Relaxed structures: Fm-3m PbSe(100) on C2/m BiSe2(10-1)

3 cells of PbSe(100) on 1 of BiSe2(10-1), with [011] along [010]; the film is strained by +3.2% and −4.2% in the plane and +0.3% along its normal. The learned potential PET-MAD placed the film on the substrate, for up to three pairs of terminations. DFT then relaxed up to 6 Å on each side of the interface, with the rest of the substrate held and the rest of the film rigid, and the same atoms of each slab alone.

The interface (16 Bi, 24 Pb and 56 Se atoms), relaxed in r2SCAN+rVV10:
96
Lattice="4.1622 0 0 0 13.4542 0 0 0 60.48" pbc="T T F"
Se 4.155 5.609 6.661
Bi 0.011 1.251 7.043
Se 4.151 12.259 7.674
Bi 2.064 6.585 8.22
Se 4.159 8.804 8.19
Se 2.091 1.563 8.901
Se 2.083 3.751 9.764
Se 0.003 9.661 10.399
Bi 2.079 11.797 10.467
Se 0.001 6.314 10.93
Se 0.001 0.224 11.487
Bi 0 3.767 11.867
Bi 2.081 7.381 12.735
Se 2.081 10.905 13.114
Se 2.081 4.823 13.686
Bi 0 12.743 14.044
Se 2.081 1.449 14.157
Se 0 7.417 14.825
Se 0 9.574 15.781
Se 2.081 2.087 16.448
Bi 0 4.247 16.562
Se 2.081 12.167 16.919
Se 2.081 6.086 17.492
Bi 2.081 9.61 17.871
Bi 0 13.224 18.739
Se 0 3.294 19.119
Se 0 10.666 19.691
Bi 2.081 5.132 20.049
Se 0 7.292 20.162
Se 2.081 13.26 20.829
Se 2.081 1.963 21.785
Se 0 7.931 22.453
Bi 2.081 10.09 22.566
Se 0 4.556 22.924
Se 0 11.929 23.496
Bi 0 1.998 23.875
Bi 2.113 5.708 24.667
Se 2.077 9.145 25.12
Se 2.067 3.134 25.638
Bi 0.013 10.985 26.115
Se 2.085 13.119 26.168
Se 0.025 5.763 26.774
Se 3.986 7.931 27.715
Bi 4.097 2.693 28.119
Se 2.055 0.53 28.375
Se 2.061 10.591 29.105
Se 2.034 3.697 29.713
Bi 1.857 8.066 29.741
Se 4.068 8.458 31.996
Pb 2.053 10.956 32.038
Pb 2.045 1.771 32.249
Se 4.113 13.044 32.217
Se 4.115 3.947 32.531
Pb 2.049 5.952 32.474
Se 2.034 1.725 35.312
Se 2.034 6.255 35.327
Pb 4.123 8.535 35.293
Se 2.035 10.704 35.322
Pb 4.118 12.931 35.261
Pb 4.119 3.918 35.415
Pb 2.035 1.76 38.42
Se 4.116 4.002 38.42
Pb 2.035 6.245 38.42
Se 4.116 8.487 38.42
Pb 2.035 10.729 38.42
Se 4.116 12.972 38.42
Se 2.035 1.76 41.503
Pb 4.116 4.002 41.503
Se 2.035 6.245 41.503
Pb 4.116 8.487 41.503
Se 2.035 10.729 41.503
Pb 4.116 12.972 41.503
Pb 2.035 1.76 44.585
Se 4.116 4.002 44.585
Pb 2.035 6.245 44.585
Se 4.116 8.487 44.585
Pb 2.035 10.729 44.585
Se 4.116 12.972 44.585
Se 2.035 1.76 47.668
Pb 4.116 4.002 47.668
Se 2.035 6.245 47.668
Pb 4.116 8.487 47.668
Se 2.035 10.729 47.668
Pb 4.116 12.972 47.668
Pb 2.03 1.761 50.877
Se 4.111 4 50.855
Pb 2.03 6.245 50.877
Se 4.111 8.484 50.855
Pb 2.03 10.73 50.877
Se 4.111 12.969 50.855
Pb 4.115 4.002 53.738
Pb 4.115 8.487 53.738
Pb 4.115 12.972 53.738
Se 2.037 1.753 53.78
Se 2.037 6.238 53.78
Se 2.037 10.723 53.78

The strained slab of Fm-3m PbSe(100) alone (24 Pb and 24 Se atoms), relaxed in r2SCAN+rVV10:
48
Lattice="4.1622 0 0 0 13.4542 0 0 0 34.56" pbc="T T F"
Se 4.116 4.055 6.548
Se 4.115 13.023 6.548
Pb 2.031 1.654 6.567
Pb 2.034 6.136 6.572
Se 4.115 8.537 6.552
Pb 2.033 10.622 6.569
Se 2.027 1.78 9.459
Pb 4.115 4.002 9.453
Se 2.036 6.262 9.463
Pb 4.112 8.489 9.455
Se 2.03 10.747 9.461
Pb 4.111 12.969 9.454
Pb 2.036 1.747 12.653
Se 4.117 3.989 12.653
Pb 2.036 6.232 12.653
Se 4.117 8.474 12.653
Pb 2.036 10.716 12.653
Se 4.117 12.959 12.653
Se 2.036 1.747 15.735
Pb 4.117 3.989 15.735
Se 2.036 6.232 15.735
Pb 4.117 8.474 15.735
Se 2.036 10.716 15.735
Pb 4.117 12.959 15.735
Pb 2.036 1.747 18.818
Se 4.117 3.989 18.818
Pb 2.036 6.232 18.818
Se 4.117 8.474 18.818
Pb 2.036 10.716 18.818
Se 4.117 12.959 18.818
Se 2.036 1.747 21.9
Pb 4.117 3.989 21.9
Se 2.036 6.232 21.9
Pb 4.117 8.474 21.9
Se 2.036 10.716 21.9
Pb 4.117 12.959 21.9
Pb 2.031 1.747 25.109
Se 4.112 3.987 25.087
Pb 2.031 6.232 25.109
Se 4.112 8.471 25.087
Pb 2.031 10.717 25.109
Se 4.112 12.956 25.087
Se 2.038 1.74 28.012
Pb 4.117 3.989 27.97
Se 2.038 6.225 28.012
Pb 4.117 8.474 27.97
Se 2.038 10.71 28.012
Pb 4.117 12.959 27.97
